Relaxed structures: amorphous SiO2/HfO2 with an oxide layer of 50% Eu and 50% Gd

Each slab has the added oxide between SiO2 below and HfO2 above. Learned potentials melted, quenched and relaxed it. DFT then relaxed only its middle, for up to 12 steps.

A slab (Eu4Gd4Hf24O108Si24), relaxed in r2SCAN:
164
Lattice="10.5 0 0 0 10.5 0 0 0 29" pbc="T T F"
O 0.8 4.905 5.037
O 2.121 7.28 5.021
O 3.674 9.359 5.326
O 4.831 1.484 5.43
O 0.813 2.128 5.382
O 10.127 7.461 5.392
O 3.021 3.514 5.498
Si 0.868 6.426 5.605
O 6.137 9.443 5.661
Si 1.425 3.586 5.785
O 0.05 10.174 5.795
Si 4.831 10.38 5.904
Si 3.241 7.932 5.993
Si 4.372 2.923 6.186
O 5.405 4.219 6.171
O 4.287 6.705 6.177
Si 9.913 8.779 6.345
O 6.742 6.724 6.413
Si 0.687 0.964 6.532
O 8.355 8.876 6.575
Si 6.857 8.357 6.657
Si 5.452 5.758 6.784
O 1.055 6.288 7.223
O 2.126 0.716 7.275
O 1.073 3.748 7.361
O 2.691 8.242 7.51
O 4.603 10.493 7.497
O 4.023 2.496 7.729
O 10.264 1.556 7.756
O 0.096 8.623 7.808
Si 3.498 0.993 8.127
Si 1.317 7.613 8.113
O 6.269 8.581 8.143
O 5.309 5.519 8.391
Si 0.381 2.865 8.515
O 9.585 3.358 9.425
O 1.569 2.669 9.567
O 1.483 7.053 9.639
Si 6.48 8.783 9.703
O 3.523 0.836 9.764
Si 5.291 5.968 9.913
O 3.759 5.826 10.322
O 5.8 7.463 10.313
O 8.006 9.014 10.339
O 6.037 10.281 10.266
O 6.279 4.901 10.545
O 8.43 1.252 10.599
Si 2.274 6.171 10.774
Si 9.092 2.728 10.882
Si 7.528 10.487 10.989
Si 1.458 3.101 11.126
O 1.636 4.727 11.226
Si 3.396 0.743 11.414
O 10.497 2.726 11.717
O 8.039 3.554 11.748
O 2.895 9.71 11.662
O 2.424 2.018 11.832
Si 6.921 4.699 12.004
O 2.385 7.085 12.111
O 7.499 6.025 12.638
Si 3.277 8.433 12.642
O 7.294 10.278 12.578
O 4.472 0.971 12.664
O 4.83 8.144 12.815
O 5.617 4.16 12.855
Gd 6.977 7.948 13.327
O 9.29 1.195 13.485
Si 8.298 0.065 13.921
O 2.495 8.56 14.035
O 8.918 9.085 14.101
Si 4.288 1.289 14.28
Si 5.521 3.986 14.445
Gd 1.526 6.346 14.506
Eu 0.549 1.823 14.62
O 1.124 4.035 14.646
O 2.987 2.125 14.697
O 5.53 2.335 14.73
O 9.988 6.441 14.761
O 7.298 0.342 15.187
O 6.923 4.364 15.156
O 4.309 4.707 15.249
O 4.411 10.482 15.231
O 6.886 8.011 15.546
O 1.062 10.499 15.823
O 9.044 2.564 15.94
Hf 2.66 9.156 15.987
Gd 9.811 4.654 16.142
Gd 9.622 8.226 16.075
Hf 7.146 2.344 16.243
Hf 2.567 3.705 16.224
O 1.322 7.779 16.235
O 4.416 8.188 16.505
Hf 5.92 9.531 16.457
O 1.533 5.348 16.668
Eu 6.156 6.043 16.651
O 1.22 2.403 16.833
O 8.435 6.391 17.011
O 6.339 0.952 17.457
O 6.519 3.69 17.596
Hf 0.938 0.692 17.892
O 9.91 9.662 17.932
O 2.499 9.801 17.889
O 3.18 3.993 18.132
O 9.748 4.442 18.386
O 6.296 9.17 18.377
O 6.432 5.932 18.817
Eu 1.86 6.011 18.818
Hf 8.64 6.112 18.977
O 10.408 7.146 19.112
O 10.233 1.558 19.169
O 2.407 1.297 19.343
O 3.367 7.64 19.429
Hf 6.431 0.637 19.474
Hf 6.262 3.868 19.628
O 5.034 2.2 19.725
O 7.671 2.305 19.685
Hf 9.612 8.991 19.804
Hf 2.873 9.514 19.81
Hf 3.116 3.044 19.892
Hf 9.61 3.164 19.903
Eu 5.751 7.724 20
O 8.068 7.67 20.02
O 1.217 4.314 20.277
O 4.525 4.675 20.403
O 8.091 4.705 20.394
O 0.964 9.737 20.366
O 4.752 10.017 20.365
O 8.027 10.208 20.374
O 2.817 3.436 21.994
O 6.314 3.438 21.996
O 9.815 3.433 21.998
O 2.816 8.684 22.01
O 6.314 8.685 22.01
O 9.815 8.682 22.008
O 2.816 0.71 22.197
O 6.319 0.711 22.199
O 9.816 0.705 22.202
O 2.815 5.962 22.194
O 6.321 5.962 22.199
O 9.818 5.96 22.195
Hf 1.066 4.848 22.48
Hf 8.069 4.848 22.483
Hf 4.567 4.85 22.48
Hf 1.068 10.096 22.493
Hf 4.566 10.098 22.493
Hf 8.065 10.096 22.495
Hf 2.817 2.187 23.579
Hf 6.317 2.186 23.58
Hf 9.817 2.182 23.581
Hf 2.817 7.429 23.589
Hf 6.318 7.431 23.591
Hf 9.818 7.428 23.589
O 1.067 1.038 24.011
O 4.567 1.039 24.01
O 8.067 1.037 24.015
O 1.069 3.477 23.95
O 4.563 3.478 23.95
O 8.063 3.475 23.952
O 1.066 6.282 24.01
O 4.567 6.283 24.009
O 8.072 6.282 24.013
O 1.067 8.723 23.965
O 4.565 8.724 23.965
O 8.062 8.722 23.966

A slab (Eu4Gd4Hf24O108Si24), relaxed in r2SCAN:
164
Lattice="10.5 0 0 0 10.5 0 0 0 29" pbc="T T F"
O 8.537 1.519 5.213
O 7.627 9.33 5.249
O 7.318 6.586 5.314
O 9.685 7.836 5.445
O 8.149 4.062 5.487
O 0.241 3.421 5.555
O 1.026 5.926 5.719
Si 7.677 0.293 5.943
Si 9.214 2.897 5.872
O 5.529 4.662 5.859
Si 8.112 7.9 5.879
Si 7.079 5.138 6.049
O 2.837 4.144 6.107
Si 0.442 7.311 6.297
O 6.146 0.677 6.377
Si 1.261 4.443 6.356
O 1.574 8.473 6.563
Si 4.309 4.074 6.785
O 4.557 2.524 7.097
O 8.451 0.153 7.361
O 9.367 2.627 7.47
O 7.882 7.853 7.5
O 7.405 5.312 7.641
Si 5.653 1.527 7.696
O 10.353 6.924 7.748
O 3.285 7.091 7.861
Si 2.449 8.462 7.947
O 0.984 4.418 7.976
Si 8.473 1.536 8.229
O 4.376 4.827 8.22
O 7.002 2.208 8.299
O 3.362 9.729 8.295
Si 7.291 6.694 8.489
O 5.745 7.101 8.637
Si 4.351 6.326 8.796
O 5.217 0.724 8.996
O 1.462 8.397 9.216
Si 0.199 7.398 9.297
Si 0.633 4.491 9.552
Si 3.937 10.469 9.605
O 9.045 1.216 9.707
O 9.695 3.783 9.885
O 7.944 6.428 9.907
O 0.562 6.017 10.043
O 9.662 8.197 10.209
O 3.756 6.288 10.312
O 2.968 0.983 10.417
O 1.681 3.787 10.585
Si 9.3 2.476 10.742
O 4.678 9.621 10.774
Si 8.368 7.569 11.006
O 7.344 8.766 11.217
Gd 6.896 0.383 11.497
O 7.922 2.507 11.548
O 0.016 2.171 11.786
Si 3.517 1.396 11.93
O 5.04 1.892 11.868
O 5.765 5.79 11.87
Si 4.28 6.352 11.867
Si 1.26 3.264 12.082
O 8.648 6.908 12.437
O 3.896 7.86 12.392
Si 4.433 9.338 12.396
Gd 6.364 3.79 12.636
O 2.511 2.412 12.662
O 3.34 0.008 12.864
O 8.316 0.132 13.07
O 3.496 5.574 13.11
O 0.712 4.242 13.182
O 5.754 9.739 13.187
O 8.326 4.293 13.667
Eu 9.145 1.969 13.942
Eu 7.922 8.683 13.857
Eu 9.919 5.863 13.957
O 10.221 8.203 14.097
O 6.801 2.212 14.372
O 0.373 0.43 14.497
O 5.434 4.584 14.531
Si 4.279 5.69 14.561
O 5.101 7.141 14.757
Si 0.078 9.403 15.136
Gd 2.454 0.472 15.321
Gd 7.318 4.176 15.658
O 6.591 9.062 15.689
Eu 5.971 0.784 15.787
O 3.365 5.662 15.876
Si 5.235 8.263 15.907
O 9.126 9.53 15.904
O 3.974 1.996 16.048
O 8.873 2.565 16.034
O 8.867 5.84 15.957
O 1.411 9.167 16.004
O 4.096 9.442 15.995
O 5.094 7.634 17.454
O 7.542 0.7 17.59
O 2.452 0.59 17.678
O 5.133 4.093 17.69
O 7.757 4.21 17.831
Hf 3.841 5.774 17.804
O 7.745 7.624 17.787
O 10.218 7.695 17.839
O 10.127 0.66 17.889
O 10.243 4.096 17.87
Hf 8.884 9.393 17.921
O 4.94 0.591 17.99
Hf 3.73 2.382 18.035
Hf 8.957 2.378 17.987
Hf 9.017 5.957 17.959
Hf 3.584 9.367 18.175
O 2.591 4.367 18.266
O 2.666 7.358 18.357
Hf 1.037 0.647 19.291
Hf 6.402 0.678 19.339
Hf 6.387 4.166 19.324
Hf 6.423 7.619 19.296
Hf 0.976 3.978 19.369
Hf 0.961 7.782 19.354
O 2.203 2.295 19.453
O 7.494 2.39 19.508
O 7.45 9.433 19.475
O 4.967 5.934 19.643
O 7.566 5.917 19.589
O 2.168 9.471 19.58
O 4.96 2.456 19.749
O 0.039 5.903 19.733
O 4.901 9.222 19.724
O 10.209 2.374 19.808
O 10.157 9.394 19.763
O 0.876 0.645 21.441
O 6.121 0.654 21.417
O 0.876 4.139 21.439
O 6.123 4.143 21.419
O 0.874 7.643 21.442
O 6.122 7.648 21.421
O 3.592 0.647 21.621
O 8.848 0.643 21.625
O 3.594 4.146 21.623
O 8.849 4.14 21.627
O 3.592 7.647 21.619
O 8.849 7.644 21.63
Hf 4.711 2.397 21.902
Hf 9.966 2.392 21.922
Hf 4.71 5.897 21.902
Hf 9.963 5.892 21.924
Hf 4.709 9.398 21.9
Hf 9.965 9.395 21.924
Hf 2.131 0.644 23.022
Hf 7.372 0.645 23.006
Hf 2.131 4.143 23.021
Hf 7.372 4.141 23.008
Hf 2.131 7.644 23.022
Hf 7.372 7.645 23.008
O 0.835 2.396 23.399
O 3.28 2.393 23.439
O 6.079 2.401 23.378
O 8.521 2.391 23.44
O 0.834 5.894 23.398
O 3.278 5.896 23.437
O 6.078 5.899 23.375
O 8.518 5.891 23.439
O 0.835 9.396 23.399
O 3.279 9.394 23.438
O 6.079 9.404 23.371
O 8.519 9.395 23.442

A slab (Eu4Gd4Hf24O108Si24), relaxed in r2SCAN:
164
Lattice="10.5 0 0 0 10.5 0 0 0 29" pbc="T T F"
O 0.289 7.352 5.174
O 8.168 8.371 5.173
O 7.539 0.433 5.333
O 5.524 9.154 5.304
O 8.546 5.795 5.382
O 2.95 8.216 5.379
O 7.878 3.098 5.708
Si 9.219 7.242 5.707
Si 7.068 9.426 5.774
O 3.415 0.221 6.035
Si 4.06 9.236 6.034
O 9.895 1.526 6.101
O 10.325 4.081 6.079
Si 1.636 7.568 6.101
Si 8.265 1.59 6.21
O 1.94 2.366 6.228
Si 8.732 4.411 6.201
Si 0.412 2.685 6.644
O 2.099 6.208 6.873
Si 2.875 1.327 7.079
O 9.375 7.399 7.325
O 1.203 8.597 7.29
O 7.112 9.356 7.406
O 4.313 8.902 7.585
O 4.19 2.051 7.724
O 8.316 4.594 7.745
O 7.849 1.303 7.788
O 9.588 9.929 8.038
Si 10.303 8.498 8.088
O 1.874 0.763 8.269
O 0.317 2.795 8.273
O 5.764 4.244 8.274
O 3.12 4.274 8.299
Si 2.657 5.803 8.348
Si 8.041 10.284 8.374
Si 4.426 3.384 8.627
O 3.954 6.67 8.804
Si 7.237 4.4 8.934
Si 4.232 8.255 9.079
Si 0.821 1.58 9.193
O 1.478 5.952 9.445
O 0.068 8.136 9.641
O 5.684 8.39 9.848
O 7.36 5.709 9.934
O 7.652 10.136 9.888
O 10.016 0.954 9.998
O 7.443 3.155 10.009
O 3.136 8.954 9.998
O 4.331 2.891 10.159
Si 0.687 6.889 10.498
Si 6.308 9.663 10.649
O 1.611 1.688 10.679
O 5.279 0.323 10.912
O 9.823 6.065 10.917
Si 8.297 5.845 11.236
Gd 3.223 0.084 11.412
Si 0.319 0.835 11.417
Si 7.238 3.219 11.622
Si 4.217 3.368 11.717
O 3.361 4.673 11.913
O 1.431 7.146 11.894
O 0.837 9.947 11.933
O 5.788 3.652 12.125
O 8.261 4.433 12.1
O 6.956 9.237 12.076
O 7.759 6.782 12.471
O 7.735 1.994 12.551
O 3.695 2.119 12.645
O 10.298 1.694 12.654
Si 7.218 8.162 13.188
Si 9 1.918 13.56
Eu 2.263 5.518 13.575
O 3.016 9.999 13.609
Eu 1.115 8.53 13.701
O 5.955 7.909 14.121
O 8.528 8.567 14.094
Gd 8.845 5.383 14.311
O 0.26 6.231 14.29
O 9.372 3.162 14.497
O 2.972 7.468 14.464
O 8.607 0.701 14.582
Hf 3.413 1.72 14.64
O 2.258 3.55 14.721
O 5.066 0.406 14.834
Hf 4.345 8.938 14.763
Si 8.901 9.694 15.231
O 10.441 9.433 15.565
O 1.799 1.053 15.667
O 4.676 2.77 15.812
Gd 0.688 2.824 16.014
Gd 6.482 1.466 16.083
O 8.075 4.89 16.174
O 7.85 9.739 16.448
O 4.279 9.088 16.682
Eu 4.444 4.263 17.534
Eu 1.071 10.169 17.602
O 6.588 3.035 17.731
O 2.191 3.359 17.799
O 9.64 0.955 17.921
O 9.97 3.524 17.944
O 6.215 0.448 18.146
O 2.953 0.866 18.095
Hf 8.018 4.606 18.085
O 6.25 5.7 18.081
O 2.681 5.896 18.112
O 9.773 5.993 18.181
Hf 4.282 9.922 18.475
Hf 8.244 9.995 18.45
Hf 0.977 4.829 18.624
O 9.984 8.93 18.673
O 2.446 8.87 18.792
O 7.669 8.284 19.311
O 4.509 3.114 19.413
O 4.787 8.274 19.477
Hf 6.264 2.043 19.563
Hf 2.682 2.137 19.605
Hf 9.811 2.172 19.613
Hf 2.955 7.167 19.625
Hf 9.544 7.273 19.644
O 8.031 3.195 19.73
Hf 6.207 6.884 19.661
O 0.989 0.869 19.995
O 8.059 0.682 20.082
O 0.993 3.457 20.066
O 8.021 5.896 20.105
O 0.998 6.329 20.094
O 4.523 0.701 20.155
O 4.487 5.885 20.182
O 2.755 7.174 21.749
O 2.762 1.926 21.754
O 6.259 1.923 21.753
O 9.762 1.921 21.753
O 6.261 7.171 21.751
O 9.764 7.171 21.751
O 2.76 4.648 21.944
O 6.262 4.646 21.944
O 9.761 4.643 21.94
O 2.762 9.9 21.945
O 6.261 9.896 21.943
O 9.761 9.895 21.942
Hf 1.012 0.516 22.236
Hf 4.512 0.516 22.237
Hf 8.012 0.513 22.235
Hf 1.01 5.765 22.233
Hf 4.511 5.763 22.232
Hf 8.013 5.763 22.233
Hf 2.761 3.18 23.337
Hf 6.261 3.178 23.336
Hf 9.761 3.179 23.335
Hf 2.76 8.428 23.333
Hf 6.261 8.428 23.332
Hf 9.761 8.428 23.334
O 1.011 1.888 23.708
O 4.512 1.889 23.709
O 8.011 1.887 23.705
O 1.011 7.137 23.707
O 4.507 7.138 23.7
O 8.013 7.137 23.703
O 1.009 4.33 23.762
O 4.51 4.33 23.762
O 8.013 4.329 23.763
O 1.01 9.579 23.763
O 4.511 9.578 23.762
O 8.01 9.578 23.762

A slab (Eu4Gd4Hf24O108Si24), relaxed in r2SCAN:
164
Lattice="10.5 0 0 0 10.5 0 0 0 29" pbc="T T F"
O 8.62 4.161 5.254
O 5.714 4.137 5.446
O 0.747 5.16 5.412
O 2.702 7.331 5.539
O 5.277 7.773 5.726
O 3.892 2.138 5.874
Si 7.195 4.681 5.924
O 7.341 6.293 5.863
Si 10.064 4.243 6.073
Si 2.022 5.938 6.129
O 3.81 9.864 6.051
O 3.202 4.806 6.162
Si 4.367 3.67 6.297
Si 3.845 8.242 6.294
O 0.061 2.708 6.423
O 7.486 8.92 6.512
Si 6.628 7.547 6.58
O 9.301 0.423 6.692
Si 3.911 0.792 6.832
Si 8.727 9.537 7.343
O 9.757 8.275 7.425
Si 9.943 1.676 7.547
O 7.202 4.192 7.462
O 9.688 4.899 7.525
O 1.394 6.51 7.511
O 2.667 0.768 7.842
O 5.21 1.019 7.828
O 4.679 3.568 7.886
O 3.847 7.892 7.898
O 6.277 7.185 8.146
Si 0.535 7.675 8.232
Si 8.517 4.153 8.382
O 8.979 2.593 8.498
O 1.433 8.998 8.476
O 0.371 0.977 8.678
Si 5.148 2.332 8.815
O 8.257 10.079 8.794
Si 1.675 0.043 8.88
Si 4.896 7.31 9.004
O 4.399 5.873 9.642
O 3.756 2.303 9.671
O 8.376 5.034 9.691
O 0.251 7.085 9.729
O 6.345 2.107 9.884
O 8.094 7.897 10.184
O 4.946 8.372 10.183
Si 8.136 9.503 10.303
O 2.17 0.342 10.44
Si 8.038 6.32 10.645
Si 3.254 1.532 10.945
O 6.515 6.07 10.986
Si 4.986 5.479 11.128
O 6.767 10.127 11.053
O 1.134 5.045 11.244
Si 0.333 6.48 11.239
Si 6.214 1.21 11.254
O 9.268 10.043 11.351
O 4.864 3.958 11.642
O 4.617 0.958 11.659
O 9.282 6.207 11.705
O 2.197 2.434 11.829
Gd 0.313 0.886 12.296
Si 1.396 3.866 12.347
O 0.931 7.523 12.316
Gd 4.982 8.47 12.302
O 7.18 1.736 12.398
O 4.408 6.328 12.399
O 10.472 3.154 12.719
O 2.993 9.162 12.674
O 7.22 7.716 13.146
O 7.132 4.919 13.204
Si 1.695 8.55 13.351
O 2.269 4.463 13.545
Gd 7.959 9.821 13.457
Eu 8.264 3.123 13.693
Eu 4.795 4.317 13.845
O 0.712 9.821 13.762
O 9.283 1.056 14.026
Si 7.223 6.33 13.981
O 5.928 10.003 14.178
O 2.02 7.758 14.737
O 5.803 6.264 14.826
O 6.397 2.906 14.975
O 8.514 6.228 15
O 3.77 0.693 15.145
O 9.039 9.111 15.325
Si 5.051 10.261 15.508
O 1.044 1.821 15.596
Eu 1.849 5.221 15.634
Hf 10.223 0.325 15.691
O 3.396 3.565 15.815
O 4.559 8.717 15.993
Hf 9.037 7.496 16.402
Hf 2.789 1.821 16.466
O 0.503 6.883 16.641
Hf 2.542 8.426 16.581
O 3.295 6.528 16.739
Hf 5.355 6.848 16.725
O 5.809 0.486 16.806
Hf 6.332 2.966 16.904
O 0.931 9.743 16.901
O 8.92 0.753 17.144
O 5.553 4.785 17.084
O 7.171 7.705 17.134
O 8.095 3.918 17.194
O 3.29 10.275 17.522
O 1.036 4.568 17.672
O 4.522 2.377 18.132
O 1.719 1.731 18.377
O 9.331 7.226 18.526
Hf 0.683 6.449 18.592
O 1.872 8.099 18.607
Hf 4.863 0.504 18.701
O 5.2 6.982 18.712
O 7.073 2.324 18.915
Hf 1.52 10.137 18.907
Hf 8.502 0.834 19.011
Hf 8.341 3.959 19.135
Gd 4.689 4.793 19.102
O 9.729 2.465 19.34
Hf 1.099 3.395 19.281
Eu 7.21 7.658 19.423
O 6.679 10.182 19.537
O 2.611 4.886 19.715
O 10.12 4.987 19.75
O 10.117 10.294 19.695
O 6.841 5.189 19.772
O 3.24 0.003 19.86
O 1.306 3.659 21.382
O 4.804 3.664 21.379
O 8.313 3.659 21.382
O 1.309 8.908 21.39
O 4.808 8.913 21.387
O 8.317 8.908 21.39
O 1.305 0.936 21.585
O 4.806 0.938 21.579
O 8.309 0.935 21.584
O 1.307 6.187 21.583
O 4.809 6.191 21.575
O 8.309 6.188 21.579
Hf 3.058 5.076 21.863
Hf 6.558 5.077 21.863
Hf 10.058 5.074 21.867
Hf 3.055 10.325 21.872
Hf 6.556 10.325 21.871
Hf 10.058 10.322 21.876
Hf 1.306 2.414 22.97
Hf 4.805 2.414 22.964
Hf 8.307 2.411 22.968
Hf 1.309 7.659 22.974
Hf 4.81 7.661 22.969
Hf 8.311 7.658 22.973
O 3.055 3.709 23.338
O 6.554 3.708 23.334
O 10.056 3.707 23.343
O 3.057 8.957 23.346
O 6.56 8.956 23.343
O 3.056 1.268 23.394
O 6.554 1.268 23.392
O 10.055 1.266 23.398
O 3.062 6.514 23.391
O 6.559 6.514 23.39
O 10.057 6.513 23.395
O 10.061 8.955 23.352

A slab (Eu4Gd4Hf24O108Si24), relaxed in r2SCAN:
164
Lattice="10.5 0 0 0 10.5 0 0 0 29" pbc="T T F"
O 6.755 5.609 5.142
O 3.919 6.022 5.133
O 10.026 8.776 5.149
O 9.316 6.219 5.15
O 8.464 3.611 5.317
O 1.366 6.71 5.315
O 8.96 0.891 5.531
Si 8.218 5.173 5.716
Si 10.4 7.28 5.717
O 2.693 2.35 5.829
Si 5.292 5.45 5.816
O 5.055 3.831 5.883
O 0.951 0.298 5.997
Si 9.948 10.167 5.999
Si 8.991 2.382 6.236
Si 2.692 6.386 6.167
O 4.995 1.237 6.524
Si 4.161 2.634 6.501
O 0.071 2.704 6.508
Si 1.38 1.749 6.595
O 3.12 7.67 7.061
O 5.299 9.043 7.135
O 5.401 6.365 7.183
O 2.547 5.173 7.26
O 8.339 5.241 7.335
O 10.437 7.407 7.348
O 9.418 9.768 7.497
Si 5.199 0.071 7.65
O 8.08 2.36 7.59
Si 4.609 7.704 7.718
O 3.86 3.095 8.023
O 1.715 1.569 8.158
Si 9.597 8.398 8.347
O 6.625 0.3 8.358
O 3.906 0.121 8.628
Si 3.162 4.442 8.588
O 8.208 7.57 8.617
Si 8.342 5.941 8.776
Si 7.587 1.512 8.887
O 1.511 6.509 9.232
O 9.722 5.268 9.313
O 4.49 7.707 9.306
Si 2.613 0.948 9.378
Eu 2.294 8.479 9.377
O 1.8 4 9.453
O 4.147 5.25 9.558
O 8.884 1.025 9.733
Si 0.749 5.266 9.79
O 10.243 8.565 9.814
O 6.686 2.394 9.922
O 7.29 5.647 9.957
O 1.645 10.407 10.078
O 3.223 1.75 10.711
Si 4.128 6.361 10.796
O 2.978 7.48 11.239
Si 9.367 1.116 11.308
O 8.158 7.87 11.26
O 0.711 5.22 11.394
Si 7.235 6.529 11.35
Si 9.628 8.551 11.402
Si 6.525 2.165 11.536
O 5.583 6.716 11.508
O 0.074 2.091 11.672
O 5.452 0.988 11.831
O 9.506 10.093 11.83
O 3.484 5.309 12.023
O 8.036 1.761 12.089
Si 3.862 1.055 12.161
Gd 1.805 3.361 12.179
O 0.213 7.776 12.296
O 6.213 3.445 12.418
Hf 1.757 6.528 12.646
O 3.421 10.043 12.591
O 7.65 5.737 12.688
O 3.333 2.101 13.261
Gd 5.366 5.22 13.514
Eu 8.313 3.798 13.563
O 1.326 4.966 13.782
Si 2.843 9.507 14.04
O 2.469 7.868 14.111
O 1.358 10.171 14.238
O 8.373 8.197 14.489
O 10.13 2.952 14.556
O 3.853 4.597 14.933
O 9.077 0.315 14.96
O 6.969 4.549 15.048
Hf 0.361 1.12 15.145
O 5.335 6.874 15.086
O 3.836 9.91 15.251
Si 8.21 9.522 15.419
O 9.635 5.875 15.455
Eu 0.352 7.759 15.623
Hf 0.55 4.474 15.678
Gd 7.469 6.624 15.824
O 6.686 9.872 15.784
O 1.689 2.651 16.048
O 1.755 6.009 16.212
Hf 3.776 6.237 16.16
Eu 3.924 2.836 16.258
O 9.047 8.842 16.732
O 0.686 0.298 16.892
Hf 5.017 9.581 16.852
O 3.65 7.986 17.249
O 5.105 1.106 17.298
O 4.496 4.898 17.448
O 10.216 3.984 17.544
O 6.381 8.035 17.635
O 0.925 8.152 17.79
Gd 0.999 2.156 18.232
Hf 10.123 9.683 18.308
O 9.447 1.092 18.501
O 3.145 2.611 18.451
O 3.682 9.983 18.808
O 8.487 6.267 18.885
Hf 2.531 8.335 18.945
Hf 4.49 1.311 19.225
Hf 9.258 4.364 19.278
Hf 7.285 7.758 19.289
Hf 4.381 5.046 19.425
O 8.435 9.439 19.443
O 7.938 3 19.535
O 2.929 6.429 19.478
O 6.144 0.095 19.775
Hf 8.02 1.034 19.821
O 0.949 9.857 19.8
O 5.287 3.139 19.891
O 5.768 6.438 19.877
O 0.312 3.283 19.962
O 4.31 1.305 21.486
O 9.56 1.31 21.483
O 4.314 4.806 21.486
O 9.563 4.811 21.485
O 4.316 8.311 21.489
O 9.567 8.303 21.486
O 1.585 1.305 21.679
O 6.835 1.306 21.682
O 1.589 4.806 21.681
O 6.839 4.807 21.68
O 1.594 8.305 21.68
O 6.841 8.304 21.682
Hf 0.471 3.056 21.967
Hf 5.721 3.057 21.97
Hf 0.473 6.556 21.97
Hf 5.725 6.555 21.97
Hf 0.474 10.054 21.966
Hf 5.722 10.054 21.971
Hf 3.056 1.304 23.068
Hf 8.306 1.306 23.067
Hf 3.056 4.803 23.07
Hf 8.308 4.806 23.069
Hf 3.06 8.304 23.071
Hf 8.31 8.305 23.07
O 4.348 3.055 23.438
O 9.598 3.058 23.436
O 4.351 6.553 23.439
O 9.602 6.555 23.442
O 4.351 10.056 23.444
O 9.6 10.058 23.434
O 1.907 3.053 23.496
O 7.158 3.057 23.497
O 1.91 6.556 23.5
O 7.161 6.555 23.499
O 1.909 10.053 23.495
O 7.16 10.054 23.496

A slab (Eu4Gd4Hf24O108Si24), relaxed in r2SCAN:
164
Lattice="10.5 0 0 0 10.5 0 0 0 29" pbc="T T F"
O 9.346 1.275 5.136
O 10.116 6.56 5.121
O 10.09 9.16 5.051
O 9.196 4.045 5.267
O 2.081 8.043 5.361
Si 0.441 7.893 5.633
O 7.469 5.895 5.801
Si 9.2 10.285 5.827
Si 9.087 5.543 5.912
O 7.614 9.796 5.924
O 4.703 9.292 5.951
O 5.853 1.203 6.117
Si 9.341 2.633 6.056
O 4.55 5.86 6.108
Si 3.198 8.731 6.433
Si 6.062 10.117 6.463
O 5.995 3.833 6.579
Si 6.083 5.442 6.575
O 8.076 2.392 7.036
O 0.166 2.857 6.958
O 2.293 9.936 7.027
Si 6.465 2.39 7.061
O 10.027 10.475 7.232
Si 3.392 6.002 7.309
O 0.282 7.858 7.274
O 1.754 5.787 7.376
O 9.614 5.577 7.489
O 3.493 7.612 7.586
Si 1.002 10.329 7.927
O 6.267 6.156 8.018
Si 0.398 6.431 8.085
O 6.15 9.936 8.079
O 3.85 4.76 8.279
O 1.461 1.271 8.508
Si 0.568 2.601 8.5
O 6.029 2.026 8.578
O 1.418 3.828 9.097
Si 6.192 0.575 9.264
O 0.953 9.433 9.335
O 9.788 2.259 9.426
Si 6.589 6.664 9.508
O 8.115 7.31 9.51
Si 2.968 4.169 9.58
O 0.22 6.575 9.645
O 7.681 0.655 10.003
O 5.582 7.739 10.185
O 3.499 2.874 10.323
O 5.122 0.349 10.392
O 6.614 5.323 10.434
O 2.86 5.475 10.54
Si 9.373 7 10.458
Si 8.732 1.826 10.555
Si 0.947 8.929 10.868
O 8.052 3.243 10.987
O 2.09 7.862 11.25
O 9.937 8.32 11.267
O 9.043 5.74 11.43
Si 7.674 4.729 11.484
Eu 3.529 1.129 11.579
Si 2.837 6.494 11.775
O 1.257 10.222 11.846
O 9.227 1.149 11.915
Si 5.522 7.896 11.866
O 4.321 6.877 12.295
O 7.04 7.527 12.317
Gd 7.454 10.111 12.399
O 5.267 9.371 12.493
O 2.036 5.838 13.014
O 7.43 4.683 13.056
O 6.936 1.565 13.329
O 3.83 2.411 13.384
Si 1.134 10.455 13.497
O 0.596 1.468 13.79
Eu 8.87 2.744 13.789
Gd 8.62 6.641 13.798
O 2.672 0.103 13.985
O 8.236 9.135 14.131
O 0.499 9.162 14.233
Hf 5.412 1.994 14.537
Si 2.107 5.672 14.653
O 9.429 4.776 14.798
Hf 2.217 2.178 14.975
O 1.752 4.123 15.05
O 0.87 6.711 15.116
O 3.532 6.057 15.271
O 7.439 6.893 15.538
O 6.218 0.29 15.63
O 6.029 3.475 15.587
Si 0.637 8.26 15.615
Eu 3.936 9.785 15.833
O 3.901 1.553 15.874
Gd 5.594 5.706 15.941
Hf 7.359 8.961 15.863
O 8.928 2.453 15.978
O 5.484 8.233 16.293
O 9.714 8.367 16.414
O 1.227 1.445 16.499
O 1.96 8.663 16.466
Hf 9.478 4.297 16.714
Eu 7.113 2.049 17.236
O 7.692 4.186 17.695
O 7.641 9.489 17.842
O 9.651 5.957 17.939
O 0.351 3.621 18.103
O 5.45 5.818 18.145
O 3.901 9.758 18.064
Hf 0.593 1.433 18.317
O 0.44 9.871 18.389
Gd 5.59 8.117 18.526
Hf 9.405 8.173 18.511
Hf 2.087 8.678 18.634
O 8.856 1.43 18.751
O 5.894 1.353 19.031
O 2.411 1.579 19.131
O 7.655 7.169 19.111
O 3.526 7.224 19.165
O 0.695 7.307 19.205
Hf 0.405 5.231 19.45
Hf 7.475 5.245 19.401
Hf 4.025 0.559 19.646
Hf 7.599 0.188 19.693
Hf 4.056 5.428 19.693
O 2.307 4.579 19.957
O 9.033 9.34 20.124
O 5.784 4.428 20.176
O 9.209 4.5 20.161
O 2.583 9.641 20.222
O 5.799 9.59 20.164
O 0.543 0.368 21.767
O 4.054 0.363 21.772
O 7.554 0.367 21.769
O 0.538 5.616 21.765
O 4.053 5.613 21.767
O 7.542 5.618 21.768
O 0.543 3.092 21.958
O 4.046 3.087 21.956
O 7.544 3.091 21.96
O 0.548 8.342 21.954
O 4.051 8.339 21.959
O 7.55 8.341 21.965
Hf 2.295 4.206 22.246
Hf 9.292 4.21 22.249
Hf 5.795 4.21 22.25
Hf 2.299 9.458 22.251
Hf 5.802 9.458 22.254
Hf 9.299 9.462 22.252
Hf 0.544 1.625 23.35
Hf 0.545 6.876 23.345
Hf 4.048 6.872 23.348
Hf 4.047 1.625 23.351
Hf 7.546 1.625 23.351
Hf 7.548 6.873 23.352
O 2.296 0.334 23.718
O 5.803 0.334 23.723
O 9.299 0.334 23.725
O 2.296 5.583 23.71
O 5.797 5.583 23.724
O 9.293 5.584 23.72
O 2.295 2.774 23.776
O 5.792 2.776 23.78
O 9.294 2.777 23.778
O 2.296 8.023 23.776
O 5.796 8.024 23.782
O 9.302 8.025 23.778
